Relaxed point defects in CaAg2O4 (I41/a)

Each is one defect in a periodic cell, named by the atoms that it adds and removes. Nearby atoms may have rearranged, and its site needn't be the most stable one. Unless it was free, the lattice is the bulk crystal's, which may come from another functional.

One O vacancy (Ag20Ca10O39), relaxed in r2SCAN:
69
Lattice="0 0 10.0561 -8.9085 -2.9695 -5.028 2.9695 -8.9085 5.028" pbc="T T T"
O -6.824 -3.323 -1.873
O -4.189 -2.385 -0.781
O -7.689 -6.55 -0.721
O -1.691 -0.619 -0.729
Ag -5.949 -2.979 -0.055
Ag -5.944 -8.933 -0.018
Ag -5.937 -5.943 0.016
Ag -5.812 -11.823 0.191
O -4.173 -5.348 0.736
O -1.743 -3.576 0.729
O -7.687 -3.529 0.778
Ca -2.967 -7.445 1.249
Ca -2.923 -1.479 1.213
O -5.069 -8.655 1.734
O -5.027 -2.701 1.714
O -6.837 -6.163 1.794
O -0.882 -6.22 1.773
O 0.891 -2.701 1.796
Ag -4.537 -10.485 2.396
Ag -1.48 -4.462 2.508
Ag 1.485 -4.463 2.525
Ag -4.447 -4.449 2.5
Ag -7.379 -4.395 2.578
O -2.081 -8.654 3.218
O -3.851 -6.206 3.245
O -2.086 -2.706 3.245
O -7.817 -2.634 3.442
Ca 0.028 -7.458 3.781
Ca -5.923 -7.44 3.761
Ca -0.002 -1.484 3.804
O -4.703 -9.511 4.281
O -7.122 -5.316 4.337
O -1.203 -5.345 4.282
O -4.742 -3.553 4.283
Ag -2.959 -8.916 4.997
Ag -2.952 -5.946 5.017
Ag -2.972 -2.979 5.021
O -1.199 -8.31 5.744
O -4.699 -6.572 5.764
O 1.209 -6.541 5.782
O -1.219 -2.379 5.767
Ca -5.916 -10.383 6.309
Ca -5.865 -4.592 6.326
Ca 0.013 -4.441 6.29
O -3.825 -9.193 6.78
O -2.076 -5.665 6.793
O -3.865 -3.268 6.789
O 2.065 -9.182 6.907
Ag -4.428 -7.457 7.543
Ag -1.457 -7.414 7.52
Ag -4.479 -1.508 7.508
Ag 1.481 -7.407 7.586
Ag -1.469 -1.49 7.557
O -6.829 -9.2 8.267
O -0.818 -9.159 8.252
O -5.028 -5.711 8.296
O 0.892 -5.637 8.287
O -0.859 -3.239 8.288
Ca -2.843 -10.343 8.651
Ca -2.947 -4.459 8.798
O -4.167 -8.357 9.306
O -1.74 -6.545 9.306
O 1.758 -8.271 9.376
Ag 0.004 -8.912 10.067
Ag 0.007 -5.931 10.058
Ag 0.016 -2.956 10.068
O -1.783 -9.547 10.751
O 1.762 -5.33 10.799
O 0.88 -8.649 11.852
